Computed properties of K2MoBr6 (R-3)

This crystal was built from Li2MoBr6 (R-3; itself a constructed crystal) by replacing Li by K.

We optimised the atoms and lattice with plane-wave r2SCAN+rVV10 in our DFT code, keeping the symmetry.

Computing times, on virtual CPUs of a shared AMD EPYC server
Method | k-points | One run
r2SCAN+rVV10 (our DFT code) | 5×5×5 | 40 s on 2 CPUs
r2SCAN (our DFT code) | 5×5×5 | 58 s on 1 CPU
TM (VASP) | 5×5×5 | not given
HSE12s (our DFT code) | 3×3×3 | 54 s on 2 CPUs
PBEsol+DMFT (w2dynamics) | 6×6×6 | not given
One run is the wall time to compute the 9-atom cell from scratch, at fixed geometry with those k-points, plus any analysis of its bands, orbitals and charges, which differs between methods. DMFT's k-points and times are for primitive cells, which can have fewer atoms, and one run covers its bands and all the iterations of its loop.

An atom moved by 1.4 Å as the cell relaxed, so its bonds may not be those that it was built with. A machine-learned potential finds that this structure, once disturbed, distorts and gains at least 5 meV per atom. r2SCAN+rVV10 often misses the gap of magnetic compounds like this one. The formation energy's elemental references include the Br2 molecule. The density of states is a broadened average over interpolated bands, and can be 20% or more from the value at the Fermi level itself. Bulk K2MoBr6 was computed with parallel spins. At its relaxed geometry under rVV10, the lower of two antiparallel starts ends about 45 meV per magnetic atom higher, and no other order was tried.

The crystal is trigonal (R-3). Its primitive cell in extended XYZ format, in Å:
9
Lattice="3.6595 2.1128 5.8603 -3.6595 2.1128 5.8603 0 -4.2256 5.8603" pbc="T T T"
K 0 0 13.152
K 0 0 4.429
Br -1.724 -1.347 10.263
Br 1.724 1.347 7.318
Br -0.305 2.166 10.263
Br 0.305 -2.166 7.318
Br 2.028 -0.819 10.263
Br -2.028 0.819 7.318
Mo 0 0 0

At 0 K, r2SCAN+rVV10 finds no imaginary vibration at the zone centre, though rVV10 in our DFT code finds a vibration that is very soft or unstable.

Formation energy (eV/atom): r2SCAN+rVV10 gives −1.495
Spin moment per atom (μB): r2SCAN+rVV10 gives 0.22
Volume per atom (Å³): r2SCAN+rVV10 gives 30.21
Density of states at E_F (states/eV per atom): r2SCAN+rVV10 gives 0.56

It has no band gap in r2SCAN+rVV10, and the states at the Fermi level are mainly Mo d and Br p. The hybrid HSE06 in our DFT code has no result, as its electronic state failed the program's own checks. The hybrid HSE06 in the program VASP has no result, as it failed a test of convergence. Dynamical mean-field theory (PBEsol+DMFT in w2dynamics; U = 3.7 eV and J = 0.53 eV on Mo d; a static U of 3 eV on Br p) describes the paramagnet at 600 K. Such results depend on U and J, and some true Mott insulators stay metals. The paramagnet is a metal whose quasiparticles are damped, so its mass enhancement is rough. It has a mass enhancement of 3.1 and unscreened d moments of up to 1.9 μB.